Relaxed structures from a DFT study of Bi on W's site at the 1/2⟨111⟩ screw dislocation in W (Im-3m)

They can include metastable forms and reference structures, such as a clean host or a free molecule. Learned potentials proposed many of the starting structures, and made any amorphous part.

The defect in the dipole's cell (BiW692), relaxed in PBEsol with the first 510 atoms held:
693
Lattice="27.0911 -24.573 1.3645 27.0911 24.573 -1.3645 0 0 8.1959" pbc="T T T"
W 27.739 21.22 -1.048
W 14.846 12.286 -0.56
W 38.057 12.286 -0.622
W 18.725 10.058 -0.394
W 34.188 10.056 -0.444
W 18.725 14.513 -0.394
W 34.188 14.516 -0.444
W 18.73 5.598 -0.292
W 22.596 7.825 -0.271
W 30.321 7.82 -0.297
W 26.46 10.053 -0.285
W 22.595 12.285 -0.315
W 30.324 12.285 -0.341
W 26.46 14.517 -0.285
W 22.596 16.746 -0.27
W 30.321 16.75 -0.297
W 30.312 3.35 -0.165
W 26.457 5.587 -0.202
W 26.457 18.983 -0.201
W 30.312 21.222 -0.164
W 18.73 1.13 -0.056
W 9.648 3.382 -0.082
W 22.593 3.359 -0.137
W 26.447 1.117 -0.048
W 26.448 23.455 -0.047
W 9.663 7.834 0.073
W 18.719 -3.354 0.215
W 14.889 -1.138 0.218
W 13.558 5.616 0.33
W 13.552 10.061 0.293
W 4.501 -1.111 0.377
W 36.767 14.515 0.355
W 14.84 -5.6 0.491
W 8.349 1.134 0.536
W 17.436 7.83 0.506
W 32.897 7.823 0.546
W 17.432 12.285 0.46
W 32.9 12.285 0.502
W 32.897 16.749 0.546
W 38.052 -10.062 0.614
W 4.494 3.365 0.618
W 21.306 10.056 0.584
W 29.036 10.053 0.603
W 25.172 12.285 0.616
W 21.306 14.514 0.584
W 29.035 14.518 0.603
W 13.577 1.143 0.677
W 17.444 3.369 0.681
W 21.307 5.595 0.679
W 29.031 5.586 0.688
W 25.172 7.822 0.658
W 25.172 16.748 0.659
W 29.031 18.985 0.689
W 10.966 -7.831 0.756
W 10.956 -3.378 0.835
W 25.167 3.355 0.781
W 25.166 21.217 0.783
W 21.302 1.125 0.865
W 29.02 1.113 0.852
W 8.365 5.604 0.854
W 7.092 -5.594 1.009
W 29.011 -3.359 1.044
W 17.446 -1.116 1.026
W 25.157 -1.118 0.955
W 25.147 -18.984 1.107
W 25.147 -5.588 1.108
W 21.292 -3.351 1.072
W 12.257 3.415 1.137
W 12.257 7.837 1.137
W 32.874 -18.973 1.198
W 29.008 -16.746 1.177
W 25.144 -14.517 1.191
W 21.28 -12.286 1.248
W 29.009 -12.286 1.222
W 25.144 -10.054 1.192
W 21.283 -7.821 1.204
W 29.009 -7.825 1.177
W 32.874 -5.599 1.199
W 7.067 -1.116 1.246
W 32.879 -14.514 1.3
W 32.879 -10.059 1.301
W 17.422 -5.593 1.263
W 16.141 10.059 1.327
W 35.477 12.286 1.317
W 16.141 14.512 1.328
W 17.416 -10.056 1.35
W 13.556 -3.378 1.437
W 3.211 1.126 1.408
W 16.149 5.603 1.419
W 35.476 16.746 1.351
W 13.547 -12.287 1.528
W 36.758 -12.287 1.467
W 13.547 -7.831 1.515
W 20.017 7.828 1.501
W 23.884 10.054 1.53
W 31.611 10.053 1.461
W 20.015 12.285 1.454
W 27.748 12.285 1.518
W 23.884 14.516 1.531
W 31.611 14.518 1.461
W 10.935 1.141 1.594
W 7.069 3.37 1.591
W 23.882 5.591 1.617
W 31.605 5.588 1.551
W 27.747 7.82 1.56
W 27.747 16.75 1.561
W 23.882 18.98 1.618
W 31.605 18.983 1.552
W 40.643 -10.062 1.658
W 16.163 1.133 1.737
W 20.019 3.365 1.655
W 27.739 3.351 1.683
W 27.739 21.22 1.684
W 9.673 -5.6 1.781
W 23.876 1.121 1.778
W 27.728 -23.452 1.859
W 20.012 -1.111 1.896
W 27.729 -1.121 1.861
W 10.956 5.617 1.943
W 27.721 -18.98 2.021
W 27.722 -5.591 2.021
W 23.865 -3.352 1.955
W 31.585 -3.365 1.984
W 23.857 -16.751 2.078
W 31.587 -16.744 2.137
W 27.72 -14.516 2.108
W 23.856 -12.286 2.12
W 27.72 -10.055 2.108
W 23.857 -7.821 2.079
W 31.587 -7.828 2.138
W 19.999 -5.588 2.088
W 5.793 -3.355 2.058
W 16.145 -3.365 2.138
W 9.624 -1.138 2.056
W 38.057 12.286 2.11
W 31.589 -12.286 2.185
W 19.993 -10.054 2.177
W 1.929 -1.114 2.218
W 14.85 7.834 2.201
W 14.846 12.286 2.172
W 35.463 -14.513 2.311
W 16.127 -12.286 2.321
W 35.463 -10.06 2.311
W 16.128 -7.826 2.288
W 5.783 1.13 2.329
W 18.725 10.058 2.338
W 34.188 10.056 2.288
W 18.725 14.513 2.338
W 34.188 14.516 2.288
W 14.865 3.382 2.354
W 18.73 5.598 2.44
W 30.321 7.82 2.435
W 26.46 10.053 2.447
W 22.595 12.285 2.417
W 30.324 12.285 2.391
W 26.46 14.517 2.447
W 30.321 16.75 2.435
W 39.348 -12.287 2.501
W 12.256 -10.059 2.502
W 12.257 -5.603 2.502
W 12.258 -1.144 2.499
W 26.457 5.587 2.53
W 22.596 7.825 2.461
W 22.596 16.746 2.462
W 26.457 18.983 2.531
W 9.648 3.382 2.65
W 22.593 3.359 2.595
W 30.312 3.35 2.567
W 30.312 21.222 2.568
W 18.73 1.13 2.676
W 26.447 1.117 2.684
W 26.448 23.455 2.685
W 22.584 -1.114 2.787
W 30.302 -1.126 2.774
W 9.663 7.834 2.805
W 26.437 -21.217 2.856
W 8.368 -3.366 2.867
W 18.719 -3.354 2.947
W 26.438 -3.355 2.857
W 30.297 -18.976 2.959
W 26.432 -16.749 2.979
W 22.568 -14.518 3.035
W 26.432 -12.285 3.023
W 22.568 -10.053 3.035
W 26.432 -7.823 2.98
W 22.573 -5.587 2.95
W 30.297 -5.596 2.959
W 14.889 -1.138 2.95
W 13.552 10.061 3.025
W 34.168 -16.743 3.132
W 30.298 -14.515 3.054
W 18.704 -12.286 3.137
W 30.298 -10.057 3.055
W 18.707 -7.823 3.093
W 34.168 -7.831 3.133
W 4.501 -1.111 3.109
W 13.558 5.616 3.062
W 36.767 14.515 3.087
W 34.172 -12.286 3.178
W 14.84 -5.6 3.223
W 17.436 7.83 3.238
W 17.432 12.285 3.192
W 32.9 12.285 3.234
W 38.052 -14.512 3.345
W 14.837 -10.058 3.283
W 38.052 -10.062 3.346
W 8.349 1.134 3.268
W 32.897 7.823 3.278
W 21.306 10.056 3.316
W 29.036 10.053 3.335
W 25.172 12.285 3.348
W 21.306 14.514 3.316
W 29.035 14.518 3.335
W 32.897 16.749 3.278
W 13.577 1.143 3.409
W 4.494 3.365 3.35
W 17.444 3.369 3.413
W 21.307 5.595 3.411
W 29.031 5.586 3.42
W 25.172 7.822 3.39
W 25.172 16.748 3.391
W 29.031 18.985 3.421
W 10.966 -7.831 3.488
W 25.167 3.355 3.513
W 25.166 21.217 3.515
W 10.956 -3.378 3.567
W 21.302 1.125 3.597
W 29.02 1.113 3.584
W 8.365 5.604 3.586
W 7.092 -5.594 3.741
W 25.157 -1.118 3.687
W 29.011 -21.213 3.774
W 25.147 -18.984 3.839
W 25.147 -5.588 3.84
W 21.292 -3.351 3.804
W 29.011 -3.359 3.776
W 17.446 -1.116 3.758
W 32.874 -18.973 3.93
W 29.008 -16.746 3.909
W 25.144 -14.517 3.923
W 25.144 -10.054 3.924
W 21.283 -7.821 3.936
W 29.009 -7.825 3.909
W 32.874 -5.599 3.931
W 12.257 3.415 3.869
W 12.257 7.837 3.869
W 32.879 -14.514 4.032
W 21.28 -12.286 3.98
W 29.009 -12.286 3.954
W 32.879 -10.059 4.033
W 17.422 -5.593 3.995
W 7.067 -1.116 3.978
W 35.477 12.286 4.049
W 17.416 -10.056 4.082
W 3.211 1.126 4.14
W 16.141 10.059 4.059
W 16.141 14.512 4.06
W 35.476 16.746 4.083
W 36.758 -12.287 4.199
W 13.547 -7.831 4.247
W 13.556 -3.378 4.169
W 16.149 5.603 4.151
W 20.017 7.828 4.233
W 31.611 10.053 4.193
W 20.015 12.285 4.186
W 31.611 14.518 4.193
W 13.547 -12.287 4.26
W 10.935 1.141 4.326
W 7.069 3.37 4.323
W 23.882 5.591 4.349
W 31.605 5.588 4.283
W 27.747 7.82 4.292
W 23.884 10.054 4.262
W 27.748 12.285 4.25
W 23.884 14.516 4.263
W 27.747 16.75 4.293
W 31.605 18.983 4.283
W 40.643 -10.062 4.39
W 20.019 3.365 4.387
W 27.739 3.351 4.415
W 23.882 18.98 4.35
W 27.739 21.22 4.416
W 9.673 -5.6 4.513
W 16.163 1.133 4.469
W 23.876 1.121 4.51
W 27.728 -23.452 4.591
W 20.012 -1.111 4.628
W 27.729 -1.121 4.593
W 23.865 -3.352 4.687
W 31.585 -3.365 4.716
W 10.956 5.617 4.675
W 27.721 -18.98 4.753
W 23.857 -16.751 4.81
W 27.72 -14.516 4.84
W 27.72 -10.055 4.84
W 23.857 -7.821 4.811
W 19.999 -5.588 4.82
W 27.722 -5.591 4.753
W 5.793 -3.355 4.79
W 9.624 -1.138 4.788
W 38.057 12.286 4.842
W 31.587 -16.744 4.869
W 23.856 -12.286 4.852
W 31.589 -12.286 4.917
W 19.993 -10.054 4.909
W 31.587 -7.828 4.87
W 16.145 -3.365 4.87
W 14.85 7.834 4.933
W 14.846 12.286 4.904
W 35.463 -14.513 5.043
W 35.463 -10.06 5.043
W 16.128 -7.827 5.02
W 1.929 -1.114 4.95
W 34.188 10.056 5.02
W 34.188 14.516 5.02
W 16.127 -12.286 5.053
W 5.783 1.13 5.061
W 14.865 3.382 5.086
W 18.725 10.058 5.07
W 22.595 12.285 5.149
W 30.324 12.285 5.123
W 18.725 14.513 5.07
W 39.348 -12.287 5.233
W 12.256 -10.059 5.234
W 12.257 -5.603 5.234
W 12.258 -1.144 5.231
W 18.73 5.598 5.172
W 22.596 7.825 5.193
W 30.321 7.82 5.167
W 26.46 10.053 5.179
W 26.46 14.517 5.179
W 22.596 16.746 5.194
W 30.321 16.75 5.167
W 22.593 3.359 5.327
W 30.312 3.35 5.299
W 26.457 5.587 5.262
W 26.457 18.983 5.263
W 30.312 21.222 5.3
W 18.73 1.13 5.408
W 26.447 1.117 5.416
W 9.648 3.382 5.382
W 26.448 23.455 5.417
W 22.584 -1.114 5.519
W 30.302 -1.126 5.506
W 9.663 7.834 5.537
W 26.437 -21.217 5.588
W 8.368 -3.366 5.599
W 26.438 -3.355 5.589
W 30.297 -18.976 5.691
W 26.432 -16.749 5.711
W 26.432 -7.823 5.712
W 22.573 -5.587 5.682
W 30.297 -5.596 5.691
W 18.719 -3.354 5.679
W 14.889 -1.138 5.682
W 22.568 -14.518 5.767
W 30.298 -14.515 5.786
W 26.432 -12.285 5.755
W 22.568 -10.053 5.767
W 30.298 -10.057 5.786
W 18.707 -7.823 5.825
W 4.501 -1.111 5.841
W 13.558 5.616 5.794
W 13.552 10.061 5.757
W 36.767 14.515 5.819
W 34.168 -16.743 5.864
W 18.704 -12.286 5.869
W 34.172 -12.286 5.91
W 34.168 -7.831 5.865
W 17.432 12.285 5.924
W 14.837 -10.058 6.015
W 14.84 -5.6 5.955
W 8.349 1.134 6
W 17.436 7.83 5.97
W 32.897 7.823 6.01
W 21.306 10.056 6.048
W 32.9 12.285 5.966
W 21.306 14.514 6.048
W 32.897 16.749 6.01
W 38.052 -14.512 6.077
W 38.052 -10.062 6.078
W 13.577 1.143 6.141
W 4.494 3.365 6.082
W 17.444 3.369 6.145
W 21.307 5.595 6.143
W 25.172 7.822 6.122
W 29.036 10.053 6.067
W 25.172 12.285 6.08
W 29.035 14.518 6.067
W 25.172 16.748 6.123
W 10.966 -7.831 6.22
W 25.167 3.355 6.245
W 29.031 5.586 6.152
W 29.031 18.985 6.153
W 25.166 21.217 6.247
W 10.956 -3.378 6.299
W 21.302 1.125 6.329
W 29.02 1.113 6.316
W 8.365 5.604 6.318
W 25.157 -1.118 6.419
W 29.011 -21.213 6.506
W 7.092 -5.594 6.473
W 21.292 -3.351 6.536
W 29.011 -3.359 6.508
W 17.446 -1.116 6.49
W 25.147 -18.984 6.571
W 29.008 -16.746 6.641
W 29.009 -7.825 6.641
W 25.147 -5.588 6.572
W 12.257 3.415 6.601
W 12.257 7.837 6.601
W 32.874 -18.973 6.662
W 25.144 -14.517 6.655
W 21.28 -12.286 6.712
W 29.009 -12.286 6.686
W 25.144 -10.054 6.655
W 21.283 -7.821 6.668
W 17.422 -5.593 6.727
W 32.874 -5.599 6.663
W 7.067 -1.116 6.71
W 32.879 -14.514 6.764
W 17.416 -10.056 6.814
W 32.879 -10.059 6.765
W 16.141 10.059 6.791
W 35.477 12.286 6.781
W 16.141 14.512 6.792
W 35.476 16.746 6.815
W 36.758 -12.287 6.931
W 13.556 -3.378 6.901
W 3.211 1.126 6.872
W 16.149 5.603 6.883
W 31.611 10.053 6.925
W 20.015 12.285 6.918
W 31.611 14.518 6.926
W 13.547 -12.287 6.992
W 13.547 -7.831 6.979
W 31.605 5.588 7.015
W 20.017 7.828 6.965
W 27.747 7.82 7.024
W 23.884 10.054 6.994
W 27.748 12.285 6.982
W 23.884 14.516 6.995
W 27.747 16.75 7.025
W 31.605 18.983 7.016
W 40.643 -10.062 7.122
W 10.935 1.141 7.058
W 7.069 3.37 7.055
W 20.019 3.365 7.119
W 27.739 3.351 7.147
W 23.882 5.591 7.081
W 23.882 18.98 7.082
W 9.673 -5.6 7.245
W 16.163 1.133 7.201
W 23.876 1.121 7.242
W 27.728 -23.452 7.323
W 27.729 -1.121 7.325
W 23.865 -3.352 7.419
W 31.585 -3.365 7.448
W 20.012 -1.111 7.36
W 10.956 5.617 7.407
W 27.721 -18.98 7.485
W 23.857 -16.751 7.542
W 23.857 -7.821 7.543
W 27.722 -5.591 7.485
W 5.793 -3.355 7.522
W 9.624 -1.138 7.52
W 31.587 -16.744 7.601
W 27.72 -14.516 7.572
W 23.856 -12.286 7.584
W 31.589 -12.286 7.649
W 19.993 -10.054 7.641
W 27.72 -10.055 7.572
W 31.587 -7.828 7.602
W 19.999 -5.588 7.552
W 16.145 -3.365 7.602
W 1.929 -1.114 7.682
W 14.85 7.834 7.665
W 35.463 -14.513 7.775
W 16.127 -12.286 7.785
W 35.463 -10.06 7.775
W 16.128 -7.827 7.752
W 5.783 1.13 7.793
W 14.865 3.382 7.819
W 39.348 -12.287 7.966
W 12.256 -10.059 7.966
W 12.257 -5.603 7.966
W 12.258 -1.144 7.963
W 30.302 -1.126 8.238
W 26.437 -21.217 8.32
W 8.368 -3.366 8.331
W 26.438 -3.355 8.321
W 22.584 -1.114 8.251
W 30.297 -18.976 8.423
W 26.432 -16.749 8.443
W 26.432 -7.823 8.444
W 22.573 -5.587 8.414
W 30.297 -5.596 8.423
W 22.568 -14.518 8.499
W 30.298 -14.515 8.518
W 26.432 -12.285 8.487
W 22.568 -10.053 8.499
W 30.298 -10.057 8.519
W 34.168 -16.743 8.596
W 18.704 -12.286 8.601
W 34.172 -12.286 8.642
W 18.707 -7.823 8.557
W 34.168 -7.831 8.597
W 14.837 -10.058 8.748
W 38.052 -14.512 8.809
W 29.011 -21.213 9.238
W 44.522 5.611 -0.092
W 34.157 -3.372 0.228
W 38.005 -1.152 0.239
W 40.602 3.419 0.165
W 40.637 7.834 0.166
W 47.113 -3.369 0.273
W 43.237 -1.127 0.307
W 50.97 -1.123 0.407
W 36.758 5.604 0.438
W 36.765 10.059 0.361
W 47.122 1.114 0.521
W 38.041 -5.627 0.575
W 36.695 1.134 0.703
W 32.881 3.354 0.697
W 47.097 5.596 0.725
W 21.31 18.974 0.671
W 41.941 -7.836 0.827
W 43.242 3.4 0.804
W 43.22 7.832 0.935
W 41.955 -3.397 0.955
W 32.871 -1.132 0.966
W 45.823 -5.603 1.058
W 39.346 10.061 1.145
W 21.285 -16.748 1.205
W 49.685 -3.361 1.222
W 39.343 5.609 1.17
W 36.736 -3.386 1.281
W 45.83 -1.136 1.284
W 39.274 1.149 1.306
W 17.416 -14.513 1.354
W 36.753 -7.837 1.436
W 49.684 1.112 1.417
W 35.474 7.829 1.36
W 35.451 3.366 1.515
W 20.018 16.742 1.497
W 45.823 3.368 1.585
W 40.644 -5.621 1.682
W 31.59 1.11 1.746
W 41.967 1.18 1.665
W 44.527 -7.834 1.861
W 40.653 -1.156 1.925
W 35.434 -1.136 1.91
W 41.93 5.619 1.891
W 41.927 10.059 1.927
W 23.87 -21.22 1.953
W 44.532 -3.368 2.008
W 38.055 7.834 2.143
W 19.994 -14.516 2.179
W 35.453 -5.605 2.218
W 48.398 -1.128 2.216
W 52.25 1.117 2.319
W 38.028 3.383 2.25
W 44.557 1.118 2.367
W 48.39 3.35 2.434
W 34.18 5.593 2.385
W 39.347 -7.842 2.498
W 39.346 -3.414 2.49
W 34.153 1.114 2.618
W 44.513 5.597 2.636
W 43.242 -5.611 2.764
W 40.63 3.397 2.869
W 40.635 7.833 2.898
W 22.576 -18.984 2.95
W 34.158 -3.372 2.959
W 47.111 -3.37 3.005
W 38.016 -1.15 2.965
W 43.266 -1.16 3.036
W 18.709 -16.742 3.098
W 50.971 -1.124 3.14
W 36.766 10.058 3.093
W 36.759 5.605 3.17
W 38.043 -5.621 3.305
W 47.107 1.11 3.253
W 36.714 1.136 3.434
W 32.881 3.355 3.429
W 21.309 18.974 3.404
W 43.248 3.38 3.524
W 47.093 5.596 3.457
W 41.941 -7.837 3.559
W 41.952 -3.401 3.675
W 32.872 -1.132 3.698
W 43.22 7.831 3.669
W 45.824 -5.605 3.787
W 21.286 -16.748 3.936
W 39.347 5.599 3.909
W 39.347 10.061 3.878
W 36.734 -3.387 4.011
W 49.685 -3.361 3.953
W 45.837 -1.142 4.007
W 39.32 1.136 4.006
W 17.416 -14.511 4.085
W 49.682 1.113 4.147
W 35.474 7.828 4.093
W 36.753 -7.837 4.168
W 42.008 1.099 4.211
W 35.453 3.363 4.249
W 20.019 16.741 4.229
W 45.829 3.359 4.305
W 40.646 -5.624 4.415
W 31.589 1.11 4.477
W 44.528 -7.834 4.594
W 40.641 -1.205 4.622
W 35.437 -1.136 4.639
W 41.929 5.61 4.614
W 23.869 -21.22 4.686
W 44.538 -3.378 4.746
W 41.928 10.059 4.658
W 19.994 -14.515 4.911
W 35.453 -5.606 4.95
W 48.398 -1.129 4.949
W 38.056 7.833 4.872
W 38.033 3.385 4.971
W 44.569 1.103 5.087
W 52.249 1.117 5.051
W 34.181 5.592 5.117
W 39.346 -7.842 5.23
W 39.334 -3.431 5.221
W 48.392 3.353 5.166
W 34.147 1.116 5.347
W 44.524 5.609 5.368
W 43.241 -5.612 5.496
W 40.644 3.358 5.598
W 40.636 7.835 5.631
W 22.576 -18.984 5.681
W 34.157 -3.372 5.69
W 47.112 -3.368 5.738
W 38.011 -1.159 5.69
W 43.268 -1.193 5.742
W 18.71 -16.74 5.827
W 36.767 10.057 5.826
W 50.969 -1.123 5.872
W 36.76 5.603 5.902
W 38.042 -5.623 6.038
W 47.122 1.11 5.981
W 21.308 18.974 6.136
W 36.694 1.135 6.165
W 32.879 3.355 6.161
W 43.293 3.418 6.225
W 47.097 5.597 6.187
W 41.941 -7.839 6.29
W 41.95 -3.408 6.41
W 32.871 -1.132 6.43
W 43.218 7.831 6.399
W 45.822 -5.602 6.52
W 39.345 5.609 6.627
W 39.347 10.06 6.609
W 21.286 -16.747 6.669
W 36.732 -3.386 6.744
W 49.685 -3.361 6.686
W 45.828 -1.136 6.746
W 17.416 -14.513 6.819
W 39.216 1.143 6.761
W 35.475 7.828 6.824
W 36.752 -7.838 6.9
W 49.679 1.113 6.881
Bi 41.96 1.128 7.036
W 35.449 3.367 6.979
W 45.839 3.371 7.043
W 20.017 16.743 6.96
W 40.646 -5.626 7.147
W 31.588 1.11 7.21
W 44.528 -7.833 7.326
W 41.928 5.608 7.348
W 23.869 -21.22 7.417
W 40.607 -1.251 7.369
W 35.434 -1.139 7.373
W 41.928 10.06 7.39
W 44.539 -3.375 7.486
W 19.994 -14.514 7.644
W 38.056 7.831 7.606
W 35.453 -5.605 7.682
W 48.396 -1.129 7.682
W 38.021 3.385 7.712
W 52.251 1.117 7.783
W 34.179 5.594 7.849
W 44.608 1.138 7.861
W 48.393 3.354 7.9
W 39.346 -7.844 7.961
W 39.334 -3.433 7.955
W 34.151 1.115 8.08
W 43.241 -5.61 8.229
W 22.577 -18.983 8.414
W 18.709 -16.745 8.56
